Relaxed structures from a DFT study of Te on P's site at the coherent twin boundary on (111) in GaP (F-43m); a rotation twin

They can include metastable forms, forms that only their symmetry keeps from distorting, and reference structures, such as a clean host or a free molecule. Many lattices were held, and may come from another functional. Learned potentials proposed many of the starting structures, and made any amorphous part.

A periodic cell with the fault and a point defect at one site (144 Ga, 143 P and 1 Te atoms, charge +1), relaxed in r2SCAN:
288
Lattice="11.5961 -6.695 0 0 13.3901 0 0 0 37.8991" pbc="T T T"
P 5.8 -3.345 2.344
P 9.664 -3.345 2.344
P 3.867 -0.037 2.309
P 7.741 -0.003 2.342
P 9.665 3.35 2.344
P 1.9 3.37 2.309
P 5.834 3.37 2.309
P 0.001 6.697 2.344
P 3.867 6.708 2.342
P 7.733 6.698 2.344
P 11.589 6.693 2.341
P 1.934 10.044 2.344
Ga 3.867 2.234 2.859
Ga 7.732 -4.461 3.132
Ga 11.587 -4.474 3.128
Ga 5.816 -1.115 3.128
Ga 9.672 -1.118 3.139
Ga 7.743 2.22 3.127
Ga 1.941 5.597 3.128
Ga 5.793 5.598 3.128
Ga 9.658 5.577 3.139
Ga 0.002 8.929 3.133
Ga 3.867 8.938 3.139
Ga 1.917 12.274 3.127
P 7.732 -4.46 5.503
P 11.547 -4.454 5.504
P 5.818 -1.159 5.504
P 9.67 -1.116 5.509
Te 3.867 2.235 5.508
P 7.782 2.242 5.504
P 1.903 5.622 5.505
P 5.83 5.623 5.505
P 9.66 5.579 5.509
P 0.002 8.93 5.503
P 3.867 8.936 5.509
P 1.915 12.231 5.504
Ga 7.757 -2.251 6.314
Ga 11.592 -2.226 6.325
Ga 9.697 1.108 6.314
Ga 11.572 4.444 6.314
Ga 7.737 4.47 6.325
Ga 1.927 7.847 6.314
Ga 5.806 7.848 6.314
Ga 9.632 7.803 6.314
Ga 3.866 11.156 6.325
Ga 1.711 0.99 6.399
Ga 6.023 0.99 6.399
Ga 3.867 4.725 6.399
P 7.735 -2.231 8.677
P 11.589 -2.225 8.68
P 1.913 1.107 8.721
P 5.818 1.107 8.721
P 9.668 1.116 8.677
P 3.865 4.489 8.721
P 7.737 4.47 8.68
P 11.592 4.464 8.677
P 1.933 7.819 8.677
P 5.798 7.819 8.677
P 9.659 7.812 8.677
P 3.865 11.154 8.68
Ga 9.66 -3.35 9.482
Ga 5.805 -3.344 9.482
Ga 3.865 -0.016 9.481
Ga 7.756 -0.012 9.508
Ga 9.666 3.345 9.482
Ga 1.917 3.36 9.481
Ga 5.814 3.359 9.482
Ga 0.004 6.704 9.482
Ga 3.866 6.727 9.508
Ga 7.727 6.703 9.482
Ga 11.571 6.683 9.507
Ga 1.926 10.046 9.482
P 5.798 -3.344 11.852
P 9.663 -3.349 11.853
P 3.864 0.001 11.851
P 7.737 -0.004 11.869
P 1.931 3.349 11.851
P 5.796 3.349 11.851
P 9.661 3.346 11.852
P 0.001 6.696 11.852
P 3.864 6.706 11.869
P 7.726 6.696 11.853
P 11.587 6.691 11.869
P 1.929 10.046 11.853
Ga 3.864 -2.231 12.647
Ga 11.594 -2.231 12.647
Ga 1.929 1.116 12.646
Ga 5.798 1.116 12.646
Ga 3.863 4.467 12.646
Ga 7.73 4.464 12.647
Ga 7.732 -2.236 12.654
Ga 9.668 1.117 12.654
Ga 11.591 4.458 12.654
Ga 1.927 7.817 12.654
Ga 5.8 7.817 12.654
Ga 9.655 7.812 12.654
P 7.729 -2.234 15.01
P 11.594 -2.233 15.005
P 1.93 1.115 15.004
P 5.796 1.115 15.004
P 9.663 1.115 15.01
P 3.863 4.462 15.004
P 7.728 4.462 15.005
P 11.593 4.461 15.01
P 1.929 7.812 15.01
P 5.797 7.812 15.01
P 9.659 7.81 15.01
P 3.863 11.158 15.005
Ga 11.593 -4.464 15.796
Ga 5.796 -1.117 15.796
Ga 9.662 -1.118 15.797
Ga 3.862 2.23 15.795
Ga 7.729 2.23 15.796
Ga 11.594 2.231 15.803
Ga 1.931 5.578 15.796
Ga 5.796 5.579 15.796
Ga 9.659 5.577 15.797
Ga 3.863 8.926 15.797
Ga 7.729 8.925 15.803
Ga 1.93 12.273 15.795
P 11.594 -4.467 18.156
P 5.795 -1.119 18.156
P 9.661 -1.119 18.158
P 3.863 2.229 18.156
P 7.728 2.228 18.156
P 11.593 2.229 18.161
P 1.93 5.576 18.156
P 5.795 5.576 18.156
P 9.66 5.576 18.158
P 3.863 8.924 18.158
P 7.728 8.924 18.161
P 1.93 12.271 18.156
Ga 9.661 -3.351 18.947
Ga 3.862 -0.003 18.945
Ga 7.728 -0.004 18.945
Ga 11.594 -0.004 18.947
Ga 1.93 3.344 18.945
Ga 5.795 3.344 18.945
Ga 9.66 3.344 18.947
Ga 3.862 6.692 18.945
Ga 7.727 6.691 18.947
Ga 11.593 6.691 18.945
Ga 1.93 10.04 18.947
Ga 5.795 10.04 18.947
P 9.663 -3.351 21.309
P 3.864 -0.003 21.307
P 7.73 -0.004 21.308
P 1.932 3.344 21.307
P 5.797 3.344 21.308
P 9.662 3.344 21.309
P -0.001 6.691 21.309
P 3.864 6.691 21.308
P 7.729 6.691 21.309
P 11.595 6.691 21.308
P 1.932 10.039 21.309
P 5.797 10.039 21.309
Ga 7.73 -2.235 22.095
Ga 1.932 1.112 22.094
Ga 5.797 1.112 22.094
Ga 9.662 1.112 22.095
Ga -0.001 4.459 22.095
Ga 3.864 4.46 22.094
Ga 7.729 4.46 22.095
Ga 11.595 4.46 22.095
Ga 1.932 7.808 22.095
Ga 5.797 7.807 22.095
Ga 9.662 7.807 22.095
Ga 3.864 11.155 22.095
P 7.73 -2.235 24.459
P 1.932 1.112 24.459
P 5.798 1.112 24.459
P 9.663 1.112 24.459
P 0 4.46 24.459
P 3.865 4.46 24.459
P 7.73 4.46 24.459
P 1.932 7.807 24.459
P 5.798 7.807 24.459
P 9.663 7.807 24.459
P 0 11.155 24.459
P 3.865 11.155 24.459
Ga 5.798 -1.119 25.244
Ga 9.663 -1.12 25.244
Ga 0 2.228 25.244
Ga 3.865 2.228 25.243
Ga 7.731 2.228 25.243
Ga 1.933 5.575 25.244
Ga 5.798 5.576 25.244
Ga 9.663 5.575 25.244
Ga 0 8.923 25.243
Ga 3.865 8.923 25.244
Ga 7.731 8.923 25.243
Ga 1.933 12.27 25.243
P 5.798 -1.119 27.609
P 9.664 -1.119 27.609
P 0 2.229 27.609
P 3.865 2.229 27.609
P 7.731 2.229 27.609
P 1.933 5.576 27.609
P 5.799 5.577 27.609
P 9.663 5.576 27.609
P 0 8.924 27.609
P 3.865 8.924 27.609
P 7.731 8.924 27.609
P 1.933 12.271 27.608
Ga 9.663 -3.35 28.398
Ga 3.866 -0.003 28.398
Ga 7.731 -0.003 28.396
Ga 1.933 3.345 28.398
Ga 5.798 3.345 28.397
Ga 9.664 3.345 28.398
Ga 0 6.692 28.397
Ga 3.866 6.692 28.397
Ga 7.731 6.692 28.398
Ga 1.933 10.039 28.398
Ga 5.799 10.04 28.397
Ga 0.001 13.387 28.396
P 9.664 -3.349 30.778
P 0.002 -0.001 30.775
P 3.866 -0.002 30.778
P 7.731 -0.001 30.776
P 1.933 3.346 30.778
P 5.799 3.346 30.777
P 9.665 3.346 30.778
P 0 6.694 30.777
P 3.866 6.692 30.776
P 7.732 6.694 30.778
P 1.934 10.04 30.778
P 5.799 10.041 30.777
Ga 7.732 -4.464 31.562
Ga 1.933 -1.117 31.561
Ga 5.799 -1.117 31.561
Ga 9.663 -1.116 31.559
Ga 0 2.231 31.561
Ga 3.867 2.231 31.561
Ga 7.732 2.23 31.561
Ga 1.934 5.579 31.561
Ga 5.799 5.579 31.561
Ga 9.666 5.579 31.559
Ga 0.001 8.926 31.562
Ga 3.866 8.923 31.559
P 7.732 -4.463 33.932
P 1.934 -1.117 33.929
P 5.799 -1.117 33.929
P 9.66 -1.113 33.927
P 0 2.232 33.93
P 3.867 2.232 33.93
P 7.733 2.232 33.929
P 1.933 5.58 33.929
P 5.8 5.58 33.929
P 9.669 5.582 33.927
P 0.001 8.927 33.932
P 3.867 8.922 33.927
Ga 9.664 -5.578 34.713
Ga 7.732 -2.232 34.712
Ga 11.592 -2.228 34.702
Ga 1.933 1.116 34.707
Ga 5.801 1.115 34.708
Ga 9.665 1.117 34.712
Ga 3.866 4.465 34.707
Ga 7.738 4.467 34.702
Ga 1.934 7.811 34.712
Ga 5.8 7.811 34.712
Ga 0.002 11.158 34.712
Ga 3.866 11.153 34.702
P 9.665 -5.576 37.086
P 7.731 -2.231 37.086
P 11.584 -2.223 37.071
P 1.932 1.116 37.081
P 5.802 1.116 37.081
P 9.665 1.119 37.086
P 3.867 4.467 37.081
P 7.745 4.472 37.071
P 1.933 7.812 37.086
P 5.801 7.812 37.086
P 3.867 11.145 37.071
P 0.003 11.159 37.086
Ga 3.867 -0.017 37.834
Ga 1.918 3.359 37.834
Ga 5.816 3.359 37.834
Ga 5.801 -3.347 37.868
Ga 9.663 -3.346 37.869
Ga 0 0.001 37.864
Ga 7.735 0.001 37.865
Ga 9.667 3.349 37.869
Ga 0.001 6.699 37.868
Ga 3.867 6.699 37.865
Ga 7.733 6.698 37.869
Ga 1.933 10.043 37.869

A periodic cell with the fault and a point defect at one site (144 Ga, 143 P and 1 Te atoms, charge +1), relaxed in r2SCAN:
288
Lattice="11.5961 -6.695 0 0 13.3901 0 0 0 37.8991" pbc="T T T"
P 11.595 -6.694 2.349
P 5.797 -3.347 2.349
P 9.663 -3.347 2.348
P 3.864 0.001 2.349
P 7.73 0.001 2.349
P 1.932 3.348 2.349
P 5.797 3.348 2.349
P 9.662 3.348 2.348
P -0.001 6.695 2.349
P 3.864 6.696 2.349
P 7.73 6.695 2.348
P 1.932 10.044 2.348
Ga 7.73 -4.463 3.13
Ga 1.932 -1.115 3.133
Ga 5.797 -1.115 3.132
Ga 9.663 -1.115 3.132
Ga -0.001 2.233 3.133
Ga 3.864 2.232 3.133
Ga 7.73 2.232 3.132
Ga 1.932 5.58 3.133
Ga 5.797 5.58 3.133
Ga 9.662 5.58 3.132
Ga -0.001 8.928 3.13
Ga 3.864 8.927 3.132
P 7.729 -4.463 5.497
P 11.594 -4.463 5.501
P 1.931 -1.115 5.501
P 5.796 -1.115 5.501
P 9.662 -1.115 5.5
P 3.864 2.232 5.501
P 7.729 2.232 5.501
P 11.595 2.232 5.497
P 1.931 5.58 5.502
P 5.797 5.58 5.501
P 9.662 5.58 5.5
P 3.864 8.927 5.5
Ga 9.66 -5.578 6.281
Ga 3.864 -2.231 6.282
Ga 7.73 -2.232 6.281
Ga 11.594 -2.231 6.283
Ga 1.931 1.117 6.283
Ga 5.797 1.116 6.282
Ga 9.663 1.117 6.281
Ga 3.864 4.464 6.283
Ga 7.73 4.464 6.282
Ga 11.595 4.462 6.281
Ga 1.93 7.813 6.281
Ga 5.798 7.812 6.281
P 9.659 -5.578 8.65
P 7.729 -2.234 8.649
P 9.664 1.117 8.649
P 11.594 4.461 8.649
P 1.929 7.813 8.65
P 5.798 7.813 8.649
P 11.593 -2.23 8.652
P 1.93 1.116 8.653
P 5.797 1.115 8.652
P 3.864 4.465 8.653
P 7.731 4.465 8.652
P 3.863 11.157 8.652
Ga 5.797 -3.347 9.44
Ga 9.661 -3.348 9.44
Ga 3.864 -0.002 9.435
Ga 7.734 -0.002 9.429
Ga 11.595 0.001 9.44
Ga 1.929 3.349 9.436
Ga 5.798 3.349 9.435
Ga 9.662 3.347 9.44
Ga 3.864 6.701 9.43
Ga 7.729 6.696 9.44
Ga 11.59 6.693 9.429
Ga 1.93 10.043 9.44
P 5.798 -3.347 11.825
P 9.661 -3.349 11.825
P 3.863 -0.003 11.821
P 7.743 -0.008 11.81
P 1.929 3.348 11.821
P 5.798 3.348 11.821
P 9.662 3.345 11.825
P -0.001 6.696 11.825
P 3.864 6.71 11.811
P 7.728 6.696 11.825
P 11.58 6.687 11.81
P 1.929 10.042 11.825
Ga 7.73 -2.234 12.611
Ga 11.592 -2.231 12.606
Ga 1.913 1.105 12.575
Ga 5.813 1.105 12.575
Ga 9.663 1.116 12.611
Ga 3.864 4.483 12.576
Ga 7.732 4.464 12.606
Ga 11.593 4.461 12.611
Ga 1.93 7.812 12.611
Ga 5.798 7.812 12.611
Ga 9.659 7.811 12.611
Ga 3.863 11.155 12.606
P 1.898 1.095 14.948
P 5.831 1.096 14.948
P 3.865 4.502 14.948
P 7.731 -2.233 14.984
P 11.587 -2.228 14.98
P 9.664 1.115 14.984
P 7.738 4.467 14.98
P 11.595 4.462 14.984
P 1.932 7.81 14.984
P 5.798 7.811 14.984
P 9.663 7.81 14.983
P 3.865 11.148 14.98
Ga 3.864 2.231 15.497
Ga 7.73 -4.464 15.772
Ga 11.585 -4.45 15.767
Ga 5.79 -1.133 15.766
Ga 9.656 -1.113 15.778
Ga 7.741 2.245 15.766
Ga 1.915 5.581 15.767
Ga 5.814 5.581 15.766
Ga 9.669 5.582 15.778
Ga -0.001 8.926 15.772
Ga 3.864 8.918 15.778
Ga 1.939 12.257 15.766
P 7.731 -4.464 18.142
P 11.548 -4.472 18.144
P 5.83 -1.156 18.143
P 9.66 -1.115 18.148
Te 3.866 2.231 18.147
P 7.781 2.223 18.143
P 1.915 5.624 18.144
P 5.817 5.625 18.143
P 9.668 5.58 18.148
P 0.001 8.926 18.143
P 3.866 8.921 18.148
P 1.903 12.234 18.143
Ga 9.632 -3.338 18.953
Ga 3.866 -0.258 19.038
Ga 7.737 -0.005 18.963
Ga 11.572 0.022 18.953
Ga 9.696 3.356 18.952
Ga 1.711 3.475 19.039
Ga 6.022 3.475 19.038
Ga 3.866 6.701 18.963
Ga 7.756 6.717 18.952
Ga 11.59 6.69 18.963
Ga 1.926 10.009 18.953
Ga 5.806 10.009 18.953
P 9.662 -3.346 21.317
P 7.739 -0.005 21.319
P 11.595 0.002 21.317
P 9.668 3.348 21.317
P 3.867 6.702 21.319
P 7.735 6.697 21.317
P 11.591 6.69 21.319
P 1.934 10.038 21.317
P 5.8 10.038 21.317
P 3.867 -0.023 21.361
P 1.915 3.358 21.363
P 5.819 3.358 21.362
Ga 9.662 -5.575 22.116
Ga 7.73 -2.237 22.116
Ga 11.573 -2.218 22.142
Ga 1.918 1.106 22.117
Ga 5.816 1.106 22.117
Ga 9.667 1.12 22.116
Ga 3.867 4.482 22.117
Ga 7.757 4.477 22.142
Ga 1.929 7.811 22.116
Ga 5.805 7.811 22.116
Ga 3.867 11.129 22.142
Ga 0.004 11.153 22.116
P 9.666 -5.579 24.475
P 7.731 -2.233 24.475
P 11.59 -2.227 24.493
P 1.934 1.115 24.475
P 5.8 1.115 24.475
P 9.664 1.116 24.475
P 3.867 4.463 24.475
P 7.74 4.467 24.492
P 1.933 7.809 24.475
P 5.801 7.81 24.475
P 3.868 11.148 24.493
P 0.003 11.158 24.475
Ga 7.733 -4.464 25.269
Ga 5.801 -1.118 25.27
Ga 9.657 -1.112 25.276
Ga -0.001 2.231 25.27
Ga 3.866 2.231 25.266
Ga 7.735 2.231 25.27
Ga 1.934 5.58 25.27
Ga 5.8 5.581 25.27
Ga 9.672 5.583 25.276
Ga 0.001 8.926 25.268
Ga 3.867 8.917 25.276
Ga 1.933 12.272 25.27
P 7.733 -4.464 27.627
P 1.934 -1.116 27.628
P 5.8 -1.116 27.628
P 9.662 -1.115 27.632
P 0.002 2.231 27.628
P 3.867 2.231 27.624
P 7.732 2.231 27.628
P 1.935 5.579 27.628
P 5.799 5.579 27.628
P 9.668 5.58 27.631
P 0.002 8.926 27.626
P 3.867 8.923 27.632
Ga 5.8 -3.348 28.422
Ga 9.665 -3.348 28.423
Ga 0.003 0.001 28.427
Ga 3.867 -0.001 28.422
Ga 7.731 0.001 28.427
Ga 1.934 3.347 28.422
Ga 5.799 3.347 28.422
Ga 9.665 3.347 28.423
Ga 0.001 6.695 28.422
Ga 3.867 6.693 28.427
Ga 7.732 6.695 28.423
Ga 1.934 10.042 28.423
P 5.8 -3.348 30.795
P 9.666 -3.349 30.795
P 0.003 -0.001 30.797
P 3.867 -0.001 30.794
P 7.732 -0.001 30.797
P 1.935 3.347 30.794
P 5.8 3.346 30.794
P 9.665 3.346 30.795
P 0.002 6.694 30.795
P 3.868 6.693 30.798
P 7.733 6.694 30.795
P 1.935 10.042 30.795
Ga 7.733 -4.464 31.585
Ga 1.936 -1.117 31.586
Ga 5.8 -1.117 31.586
Ga 9.666 -1.117 31.585
Ga 0.003 2.231 31.586
Ga 3.868 2.231 31.585
Ga 7.733 2.231 31.586
Ga 1.935 5.578 31.586
Ga 5.801 5.578 31.586
Ga 9.665 5.578 31.585
Ga 0.002 8.926 31.585
Ga 3.868 8.926 31.585
P 7.732 -4.464 33.946
P 1.934 -1.116 33.947
P 5.799 -1.117 33.947
P 9.665 -1.116 33.946
P 0.001 2.231 33.947
P 3.867 2.231 33.946
P 7.732 2.231 33.947
P 1.934 5.579 33.947
P 5.799 5.578 33.947
P 9.664 5.578 33.946
P 0.001 8.926 33.946
P 3.867 8.926 33.946
Ga 9.665 -5.58 34.732
Ga 3.866 -2.232 34.733
Ga 7.732 -2.232 34.732
Ga 1.934 1.116 34.733
Ga 5.799 1.115 34.733
Ga 9.665 1.115 34.732
Ga 0.001 4.463 34.733
Ga 3.866 4.463 34.732
Ga 7.732 4.463 34.733
Ga 1.934 7.81 34.732
Ga 5.799 7.81 34.732
Ga 0.001 11.158 34.732
P 9.663 -5.579 37.096
P 3.865 -2.231 37.097
P 7.731 -2.231 37.097
P 1.933 1.116 37.097
P 5.798 1.116 37.097
P 9.663 1.116 37.097
P 0 4.464 37.097
P 3.865 4.464 37.097
P 7.731 4.463 37.097
P 1.933 7.811 37.097
P 5.798 7.811 37.097
P 0 11.159 37.097
Ga 5.798 -3.347 37.882
Ga 9.664 -3.347 37.881
Ga 0 0 37.882
Ga 3.865 0 37.882
Ga 7.731 0 37.882
Ga 1.933 3.348 37.882
Ga 5.798 3.348 37.882
Ga 9.663 3.348 37.881
Ga 0 6.695 37.882
Ga 3.866 6.695 37.882
Ga 7.731 6.695 37.881
Ga 1.933 10.043 37.881

A periodic cell with the fault and a point defect at one site (144 Ga, 143 P and 1 Te atoms, charge +1), relaxed in r2SCAN:
288
Lattice="11.5961 -6.695 0 0 13.3901 0 0 0 37.8991" pbc="T T T"
P 9.633 -3.309 2.35
P 3.914 0.006 2.349
P 7.73 -0.001 2.348
P 9.645 3.301 2.349
P 1.963 3.386 2.35
P 3.866 6.694 2.348
P 7.681 6.701 2.349
P 1.951 9.996 2.349
P 5.803 -3.351 2.354
Te 0 0 2.353
P 5.793 3.344 2.355
P 0 6.7 2.354
Ga 7.726 -4.461 3.17
Ga 2.155 -1.245 3.245
Ga 5.83 -1.127 3.159
Ga 9.656 -1.084 3.159
Ga 3.871 2.234 3.17
Ga 7.706 2.208 3.159
Ga 0 2.488 3.245
Ga 9.441 5.45 3.245
Ga 1.94 5.612 3.159
Ga 5.766 5.568 3.159
Ga 0 8.92 3.17
Ga 3.89 8.903 3.159
P 5.802 -1.119 5.523
P 9.663 -1.113 5.523
P 3.871 2.234 5.526
P 7.727 2.228 5.523
P 1.932 5.582 5.523
P 5.793 5.576 5.523
P -0.001 8.918 5.526
P 3.868 8.923 5.523
P 7.724 8.929 5.526
P -0.001 2.252 5.569
P 9.643 5.566 5.569
P 1.952 12.261 5.569
Ga 3.891 -2.247 6.348
Ga 7.734 -2.228 6.322
Ga 1.949 1.124 6.323
Ga 5.801 1.109 6.322
Ga 9.657 1.115 6.322
Ga 7.705 4.447 6.348
Ga 0 4.491 6.348
Ga 3.862 4.467 6.322
Ga 1.938 7.81 6.322
Ga 5.795 7.805 6.322
Ga 9.647 7.819 6.324
Ga 0 11.138 6.324
P 7.732 -2.233 8.68
P 1.933 1.114 8.68
P 5.798 1.112 8.68
P 9.662 1.115 8.68
P 0 4.471 8.697
P 3.863 4.462 8.68
P 7.721 4.456 8.697
P 1.934 7.81 8.68
P 5.798 7.807 8.68
P 9.662 7.809 8.681
P 0 11.156 8.681
P 3.874 11.151 8.697
Ga 9.662 -3.347 9.48
Ga 3.868 -0.002 9.48
Ga 7.731 -0.002 9.48
Ga 1.933 3.348 9.48
Ga 5.789 3.341 9.486
Ga 9.662 3.344 9.48
Ga 0 6.702 9.486
Ga 3.865 6.693 9.48
Ga 7.728 6.693 9.48
Ga 1.934 10.039 9.48
Ga 5.806 10.036 9.486
Ga 0 13.388 9.476
P -0.001 13.388 11.848
P 9.662 -3.35 11.85
P 3.865 -0.002 11.851
P 7.73 -0.003 11.851
P 1.932 3.345 11.85
P 5.795 3.343 11.855
P 9.663 3.345 11.85
P -0.001 6.695 11.854
P 3.865 6.692 11.851
P 7.73 6.693 11.851
P 1.932 10.04 11.85
P 5.8 10.038 11.855
Ga 7.731 -2.234 12.644
Ga 1.932 1.113 12.642
Ga 5.797 1.112 12.645
Ga 9.662 1.114 12.644
Ga -0.001 4.461 12.641
Ga 3.863 4.461 12.645
Ga 7.73 4.461 12.641
Ga 1.933 7.809 12.644
Ga 5.797 7.807 12.645
Ga 9.663 7.808 12.642
Ga -0.001 11.156 12.642
Ga 3.865 11.156 12.642
P 9.664 -5.581 15.001
P 3.866 -2.233 15.001
P 7.731 -2.233 15.003
P 1.932 1.114 15.001
P 5.798 1.114 15.003
P 9.663 1.115 15.003
P 0 4.462 15.001
P 3.865 4.462 15.003
P 7.731 4.462 15.001
P 1.933 7.81 15.003
P 5.798 7.809 15.003
P 0 11.158 15.001
Ga 7.731 -4.465 15.79
Ga 1.933 -1.117 15.789
Ga 5.798 -1.117 15.79
Ga 9.664 -1.117 15.79
Ga 0 2.231 15.789
Ga 3.865 2.23 15.789
Ga 7.731 2.231 15.79
Ga 1.933 5.578 15.79
Ga 5.798 5.578 15.79
Ga 9.663 5.578 15.789
Ga 0 8.926 15.79
Ga 3.865 8.926 15.79
P 7.732 -4.462 18.152
P 1.934 -1.115 18.152
P 5.799 -1.115 18.152
P 9.664 -1.115 18.152
P 0.001 2.232 18.152
P 3.866 2.232 18.152
P 7.732 2.233 18.152
P 1.934 5.58 18.152
P 5.799 5.58 18.153
P 9.664 5.58 18.152
P 0.001 8.927 18.152
P 3.866 8.928 18.152
Ga 5.799 -3.347 18.939
Ga 9.665 -3.347 18.939
Ga 0 0 18.939
Ga 3.866 0.001 18.938
Ga 7.732 0.001 18.938
Ga 1.933 3.348 18.938
Ga 5.799 3.348 18.939
Ga 9.665 3.348 18.938
Ga 0.001 6.695 18.939
Ga 3.866 6.696 18.939
Ga 7.732 6.696 18.938
Ga 1.933 10.044 18.939
P 5.798 -3.346 21.303
P 9.664 -3.347 21.303
P 0 0.001 21.303
P 3.866 0.001 21.303
P 7.731 0.001 21.303
P 1.933 3.348 21.303
P 5.799 3.349 21.303
P 9.664 3.348 21.303
P 0 6.695 21.303
P 3.866 6.696 21.303
P 7.731 6.696 21.303
P 1.933 10.043 21.303
Ga 9.663 -5.578 22.088
Ga 3.865 -2.231 22.088
Ga 7.731 -2.231 22.088
Ga 1.933 1.117 22.088
Ga 5.798 1.117 22.088
Ga 9.664 1.116 22.088
Ga 0 4.463 22.088
Ga 3.866 4.464 22.088
Ga 7.731 4.464 22.088
Ga 1.933 7.811 22.088
Ga 5.798 7.812 22.088
Ga 0 11.159 22.088
P 9.663 -5.577 24.454
P 3.865 -2.23 24.454
P 7.731 -2.23 24.454
P 1.933 1.118 24.454
P 5.799 1.118 24.454
P 9.664 1.117 24.454
P 0 4.465 24.454
P 3.866 4.465 24.454
P 7.731 4.465 24.454
P 1.933 7.812 24.454
P 5.798 7.813 24.454
P 0 11.16 24.454
Ga 7.731 -4.462 25.238
Ga 1.933 -1.114 25.238
Ga 5.798 -1.113 25.236
Ga 9.663 -1.115 25.236
Ga 0 2.233 25.238
Ga 3.865 2.233 25.238
Ga 7.732 2.233 25.236
Ga 1.934 5.58 25.236
Ga 5.798 5.582 25.236
Ga 9.664 5.581 25.237
Ga 0 8.928 25.238
Ga 3.865 8.928 25.236
P 7.731 -4.461 27.605
P 1.933 -1.113 27.605
P 5.799 -1.112 27.603
P 9.663 -1.114 27.603
P 0 2.234 27.605
P 3.866 2.234 27.605
P 7.732 2.233 27.603
P 1.934 5.581 27.603
P 5.798 5.583 27.603
P 9.664 5.581 27.605
P 0 8.929 27.605
P 3.865 8.929 27.603
Ga 5.796 -3.344 28.389
Ga 9.664 -3.345 28.392
Ga 0 0.002 28.392
Ga 3.866 0.002 28.392
Ga 7.731 0.002 28.392
Ga 9.663 3.349 28.392
Ga 1.933 3.35 28.392
Ga 5.8 3.351 28.389
Ga 0 6.695 28.389
Ga 3.866 6.697 28.392
Ga 7.73 6.697 28.392
Ga 1.933 10.044 28.392
P 5.795 -3.343 30.771
P 9.663 -3.344 30.774
P 0.001 0.002 30.775
P 3.868 0.003 30.774
P 7.732 0.002 30.775
P 9.664 3.349 30.774
P 1.935 3.351 30.774
P 5.803 3.352 30.771
P 0.001 6.693 30.771
P 3.866 6.697 30.775
P 7.73 6.698 30.774
P 1.934 10.043 30.774
Ga 7.727 -4.458 31.548
Ga 3.871 2.237 31.548
Ga 0.001 8.923 31.549
Ga 1.935 -1.115 31.555
Ga 5.799 -1.113 31.559
Ga 9.664 -1.113 31.559
Ga 0.001 2.236 31.555
Ga 7.732 2.233 31.559
Ga 1.934 5.582 31.559
Ga 5.799 5.582 31.559
Ga 9.663 5.581 31.555
Ga 3.866 8.928 31.559
P 7.719 -4.455 33.916
P 1.936 -1.116 33.926
P 5.8 -1.114 33.931
P 9.663 -1.114 33.93
P 0.001 2.236 33.926
P 3.879 2.24 33.916
P 7.732 2.232 33.93
P 1.935 5.58 33.93
P 5.798 5.581 33.93
P 9.663 5.58 33.926
P 0.001 8.914 33.916
P 3.866 8.927 33.93
Ga 9.648 -5.568 34.679
Ga 3.869 -2.232 34.71
Ga 7.732 -2.229 34.713
Ga 1.95 1.127 34.679
Ga 5.801 1.116 34.713
Ga 9.663 1.116 34.713
Ga 0.001 4.468 34.709
Ga 3.867 4.466 34.713
Ga 7.73 4.464 34.709
Ga 1.935 7.811 34.713
Ga 5.798 7.812 34.713
Ga 0.001 11.141 34.68
P 9.629 -5.559 37.054
P 3.875 -2.237 37.085
P 7.731 -2.231 37.088
P 1.967 1.136 37.054
P 5.799 1.116 37.088
P 9.664 1.116 37.088
P 0.001 4.474 37.085
P 3.866 4.464 37.088
P 7.722 4.458 37.085
P 1.934 7.811 37.088
P 5.798 7.811 37.088
P 0.001 11.119 37.054
Ga 0 0 37.603
Ga 5.807 -3.352 37.884
Ga 9.671 -3.33 37.872
Ga 3.877 -0.014 37.872
Ga 7.732 0 37.877
Ga 5.791 3.343 37.884
Ga 9.646 3.346 37.872
Ga 1.926 3.364 37.872
Ga 0.001 6.704 37.883
Ga 3.866 6.695 37.877
Ga 7.721 6.681 37.872
Ga 1.951 10.041 37.872
